Relaxed surfaces of CdZnP4 (C2221)

Miller indices refer to the conventional cell with roughly a = 7.4 Å, b = 7.2 Å, c = 19.1 Å. A slab's termination, or an adsorbate's site, needn't be the most stable one. Unless it was free, the lattice is the bulk crystal's, which may come from another functional.

A (001) slab (4 Cd, 16 P and 4 Zn atoms), relaxed in r2SCAN+rVV10:
24
Lattice="5.1501 0 0 0.008 5.1501 0 0 0 31.691" pbc="T T F"
P 3.807 4.003 7.386
Cd 2.065 0.67 7.583
P 2.719 2.748 8.775
P 5.144 5.073 8.791
P 1.006 3.551 9.979
Zn 4.456 1.819 10.113
Zn 1.773 4.498 11.987
P 3.494 1.054 12.118
P 5.065 0.111 13.297
P 2.634 2.72 13.329
P 4.139 3.702 14.522
Cd 0.779 1.918 14.911
Cd 3.239 4.374 16.78
P 1.45 1.017 17.169
P 5.039 0.085 18.394
P 2.434 2.521 18.362
P 4.099 1.657 19.573
Zn 0.657 3.384 19.704
Zn 3.332 0.697 21.578
P 1.606 4.15 21.712
P 0.077 0.014 22.9
P 2.406 2.435 22.916
Cd 4.485 3.086 24.108
P 1.149 1.35 24.305

A (001) slab (4 Cd, 16 P and 4 Zn atoms), relaxed in r2SCAN+rVV10:
24
Lattice="5.1501 0 0 0.008 5.1501 0 0 0 31.6807" pbc="T T F"
P 3.619 1.118 7.155
Zn 1.954 4.667 7.605
P 5.023 0.105 8.476
P 2.672 2.624 8.529
P 4.146 3.662 9.717
Cd 0.788 1.879 10.114
Cd 3.236 4.312 11.977
P 1.445 0.954 12.367
P 5.034 0.024 13.595
P 2.43 2.46 13.556
P 4.092 1.599 14.772
Zn 0.656 3.32 14.901
Zn 3.321 0.65 16.779
P 1.605 4.09 16.909
P 2.464 2.426 18.124
P 0.032 5.034 18.085
P 0.956 1.443 19.313
Cd 4.318 3.229 19.704
Cd 1.881 0.785 21.566
P 3.668 4.14 21.964
P 2.629 2.668 23.152
P 0.113 5.023 23.205
Zn 4.67 1.946 24.075
P 1.124 3.617 24.526

A (201) slab (12 Cd, 48 P and 12 Zn atoms), relaxed in r2SCAN+rVV10:
72
Lattice="7.289 0 0 -3.6445 19.5191 0 0 0 24.8878" pbc="T T F"
P 3.261 13.77 7.6
P 3.668 6.429 7.733
P 5.442 7.612 7.731
P 1.995 10.474 7.669
P -0.116 6.589 7.979
Zn 0.938 13.696 7.979
P 0.232 11.571 8.343
P 0.415 2.531 8.407
Cd -1.742 10.063 8.59
P 3.525 11.686 8.613
Cd 1.896 8.107 8.681
Zn 2.556 3.078 9.014
Zn -0.637 4.522 9.092
P 4.147 4.79 9.112
P 3.611 15.326 9.123
Cd -1.894 17.166 9.144
P 0.028 15.483 9.218
Cd 1.845 19.069 9.649
P 1.841 16.551 9.704
P 3.519 1.092 10.113
P 0.034 1.209 10.113
P -1.897 19.362 10.368
Zn 0.703 12.125 10.602
P 3.105 12.149 10.715
P -0.519 14.143 10.95
P 1.798 6.833 11.02
Zn 4.393 14.084 10.98
P 3.534 5.556 11.129
P 0.035 5.535 11.197
P 5.52 9.408 11.18
P 3.752 10.417 11.918
Cd 5.418 7.016 12.034
P 4.098 1.946 12.122
P -0.03 10.454 12.056
Zn 6.541 2.124 12.18
Cd 1.864 16.743 12.301
Cd 1.864 8.804 12.588
Zn 2.896 3.904 12.708
P 0.452 4.083 12.764
P -0.032 15.094 12.832
Cd -1.87 18.532 12.853
P 3.75 15.129 12.97
P 3.681 0.494 13.69
P -1.771 16.14 13.708
P 7.18 0.473 13.758
P -0.517 11.404 13.939
Zn 4.393 11.463 13.908
P 1.8 18.715 13.868
P 3.104 13.397 14.173
Zn 0.702 13.423 14.286
P 5.39 6.186 14.52
P 3.677 4.819 14.776
P -0.127 4.937 14.774
Cd 1.843 6.478 15.239
P 1.841 8.996 15.184
Cd 5.396 8.382 15.745
P 0.029 10.064 15.671
P 0.503 1.24 15.775
Zn 3.008 1.506 15.795
P 3.612 10.222 15.765
Zn 6.201 2.951 15.874
Cd 1.899 17.441 16.208
P 3.525 13.86 16.274
Cd -1.744 15.485 16.298
P 4.06 3.497 16.481
P 0.231 13.978 16.547
Zn 0.937 11.853 16.909
P -0.115 18.957 16.907
P 1.996 15.073 17.22
P -1.847 17.935 17.157
P 3.669 19.121 17.155
P 3.26 11.777 17.288

A (011) slab (16 Cd, 64 P and 16 Zn atoms), relaxed in r2SCAN+rVV10:
96
Lattice="7.2777 0 0 0 20.5154 0 0 0 26.7414" pbc="T T F"
P 3.421 20.271 7.123
P 3.865 5.546 7.35
P 0.042 20.251 7.42
P 3.397 15.962 7.477
P 0.052 10.049 7.634
P 3.617 9.998 7.667
Zn 5.316 0.803 7.892
P 1.918 11.08 7.923
Cd 6.086 6.329 8.118
P 5.593 13.382 8.176
Cd 1.125 16.53 8.317
P 1.854 0.501 8.399
Cd 4.296 18.158 8.443
Cd 2.944 7.62 8.484
Zn 1.768 2.78 8.573
P 6.876 18.5 8.648
P 0.387 8.179 8.693
Zn 5.453 11.103 8.754
P 7.124 4.011 9.038
P 3.639 4.105 8.951
P 3.838 14.448 8.955
P 5.354 2.742 9.163
P 0.026 14.309 9.175
Zn 1.973 12.989 9.304
P 7.253 18.954 10.742
Zn 1.847 20.401 10.734
P 7.202 8.65 10.802
P 3.637 8.597 10.865
P 5.433 9.924 10.881
P 3.727 18.956 10.884
P 0.324 4.479 11.15
Zn 5.37 1.715 11.347
Cd 2.849 4.85 11.306
P 6.975 14.728 11.28
Cd 4.45 15.095 11.396
P 1.916 12.007 11.552
P 5.499 19.918 11.705
Zn 1.776 9.673 11.906
Cd 0.786 16.876 12.006
Cd 6.496 6.541 12.079
P 3.971 6.916 12.186
P 3.316 17.223 12.154
P 7.244 2.741 12.383
P 0.128 12.906 12.421
P 1.741 1.389 12.542
P 3.509 2.661 12.491
P 3.705 12.913 12.53
Zn 5.552 11.405 12.704
Zn 5.552 19.267 14.038
P 3.509 7.496 14.25
P 1.741 8.768 14.199
P 3.705 17.759 14.211
P 0.128 17.766 14.321
P 7.244 7.415 14.358
P 3.971 3.24 14.555
P 3.316 13.449 14.587
Cd 6.496 3.615 14.663
Cd 0.786 13.796 14.736
Zn 1.776 0.483 14.835
P 5.499 10.754 15.037
P 1.916 18.665 15.189
Cd 4.45 15.577 15.346
Cd 2.849 5.307 15.435
Zn 5.37 8.442 15.394
P 6.975 15.944 15.462
P 0.324 5.678 15.591
P 5.433 0.232 15.861
P 7.202 1.507 15.939
P 3.637 1.559 15.876
P 3.727 11.716 15.857
Zn 1.847 10.271 16.007
P 7.253 11.718 15.999
Zn 1.973 17.683 17.438
P 5.354 7.414 17.578
P 0.026 16.363 17.566
P 7.124 6.146 17.703
P 3.639 6.051 17.79
P 3.838 16.224 17.786
P 0.387 1.978 18.048
Zn 5.453 19.569 17.987
P 6.876 12.172 18.094
Zn 1.768 7.376 18.169
Cd 2.944 2.536 18.257
P 1.854 9.656 18.343
Cd 4.296 12.514 18.298
Cd 1.125 14.142 18.424
Cd 6.086 3.827 18.623
P 5.593 17.29 18.565
Zn 5.316 9.353 18.85
P 1.918 19.592 18.818
P 0.052 0.107 19.108
P 3.617 0.159 19.075
P 0.042 10.421 19.322
P 3.397 14.71 19.265
P 3.865 4.61 19.392
P 3.421 10.401 19.618

A (101) slab (16 Cd, 64 P and 16 Zn atoms), relaxed in r2SCAN+rVV10:
96
Lattice="7.289 0 0 0 20.5114 0 0 0 26.6809" pbc="T T F"
P 3.51 14.14 6.998
P 0.083 14.212 7.187
P 7.26 4.082 7.513
P 1.766 5.22 7.586
P 4.03 0.197 7.676
P 3.469 4.116 7.692
P 3.193 10.52 7.77
Cd 5.381 15.623 7.755
P 1.891 15.057 8.039
P 5.594 8.011 8.099
Zn 6.202 0.58 8.298
Cd 1.793 17.518 8.363
Zn 1.02 10.777 8.461
Zn 4.39 12.421 8.497
Zn 2.891 2.012 8.6
P 0.453 2.274 8.647
P 6.822 12.567 8.555
Cd 5.405 5.531 8.66
P 3.893 8.956 9.094
P 5.384 17.769 9.058
P 7.153 19.015 9.091
P 3.654 19.098 9.059
Cd 1.995 7.234 9.183
P 7.28 8.791 9.234
Cd 1.885 14.714 10.605
P 7.281 13.001 10.66
P 3.635 2.668 10.808
P 7.149 2.734 10.759
P 5.393 3.987 10.806
P 3.787 13.005 10.76
P 0.439 19.49 11.215
P 6.88 9.204 11.341
Cd 5.39 16.491 11.285
Zn 2.858 19.622 11.267
Zn 4.469 9.349 11.386
P 5.537 13.992 11.537
P 1.944 6.47 11.676
Zn 0.805 11.136 11.943
Zn 6.505 0.823 12.028
Cd 1.754 3.97 11.978
P 3.23 11.253 12.011
P 4.086 0.949 12.068
P 1.749 16.445 12.449
P 0.183 7.404 12.516
P 3.503 17.703 12.518
P 7.284 17.761 12.465
Cd 5.575 5.686 12.649
P 3.691 7.439 12.588
Cd 5.575 13.462 14.032
P 3.691 11.708 14.092
P 3.503 1.444 14.162
P 7.284 1.386 14.216
P 1.749 2.702 14.232
P 0.183 11.743 14.164
P 4.086 18.199 14.613
P 3.23 7.894 14.67
Zn 0.805 8.011 14.738
Cd 1.754 15.178 14.702
Zn 6.505 18.324 14.653
P 1.944 12.677 15.005
P 5.537 5.156 15.144
Zn 4.469 9.799 15.295
P 6.88 9.943 15.34
Cd 5.39 2.656 15.396
Zn 2.858 20.037 15.413
P 0.439 20.169 15.466
P 3.787 6.142 15.92
P 5.393 15.16 15.875
P 7.149 16.413 15.922
P 3.635 16.48 15.873
P 7.281 6.146 16.021
Cd 1.885 4.433 16.076
P 7.28 10.356 17.446
Cd 1.995 11.913 17.498
P 3.654 0.049 17.621
P 7.153 0.133 17.59
P 5.384 1.378 17.623
P 3.893 10.191 17.587
Cd 5.405 13.616 18.021
P 0.453 16.874 18.034
P 6.822 6.58 18.126
Zn 2.891 17.135 18.081
Zn 4.39 6.727 18.184
Zn 1.02 8.37 18.22
Cd 1.793 1.63 18.318
Zn 6.202 18.567 18.383
P 1.891 4.09 18.642
P 5.594 11.136 18.582
Cd 5.381 3.524 18.926
P 3.193 8.627 18.911
P 3.469 15.032 18.989
P 4.03 18.95 19.005
P 1.766 13.927 19.094
P 7.26 15.065 19.167
P 0.083 4.935 19.494
P 3.51 5.008 19.683

A (001) slab (8 Cd, 32 P and 8 Zn atoms), relaxed in r2SCAN+rVV10 with the first 26 atoms held:
48
Lattice="5.1501 0 0 0.008 5.1501 0 0 0 50.8679" pbc="T T F"
Cd 0.806 1.888 14.913
Cd 3.269 4.347 16.778
P 1.477 0.986 17.169
P 5.066 0.057 18.397
P 2.461 2.493 18.357
P 4.125 1.633 19.571
Zn 0.688 3.353 19.702
Zn 3.354 0.682 21.578
P 1.639 4.123 21.708
P 2.497 2.458 22.922
P 0.065 5.066 22.883
P 0.988 1.476 24.11
Cd 4.352 3.262 24.501
Cd 1.889 0.803 26.367
P 3.681 4.164 26.758
P 2.697 2.657 27.946
P 0.092 5.093 27.985
P 1.033 3.517 29.16
Zn 4.47 1.797 29.29
Zn 1.804 4.468 31.166
P 3.519 1.027 31.296
P 5.093 0.084 32.471
P 2.661 2.693 32.511
P 4.17 3.675 33.699
Cd 0.806 1.888 34.089
Cd 3.269 4.347 35.955
P 3.829 3.98 7.387
Cd 2.088 0.647 7.584
P 2.742 2.724 8.777
P 0.016 5.051 8.792
P 1.029 3.528 9.979
Zn 4.479 1.795 10.115
Zn 1.798 4.473 11.988
P 3.518 1.028 12.119
P 5.089 0.084 13.298
P 2.658 2.695 13.331
P 4.167 3.673 14.521
P 1.479 0.989 36.347
P 2.459 2.496 37.537
P 5.066 0.061 37.57
P 4.124 1.633 38.749
Zn 0.682 3.359 38.88
Zn 3.356 0.674 40.753
P 1.629 4.126 40.889
P 2.43 2.412 42.091
P 0.108 5.142 42.076
Cd 4.508 3.063 43.284
P 1.173 1.327 43.481
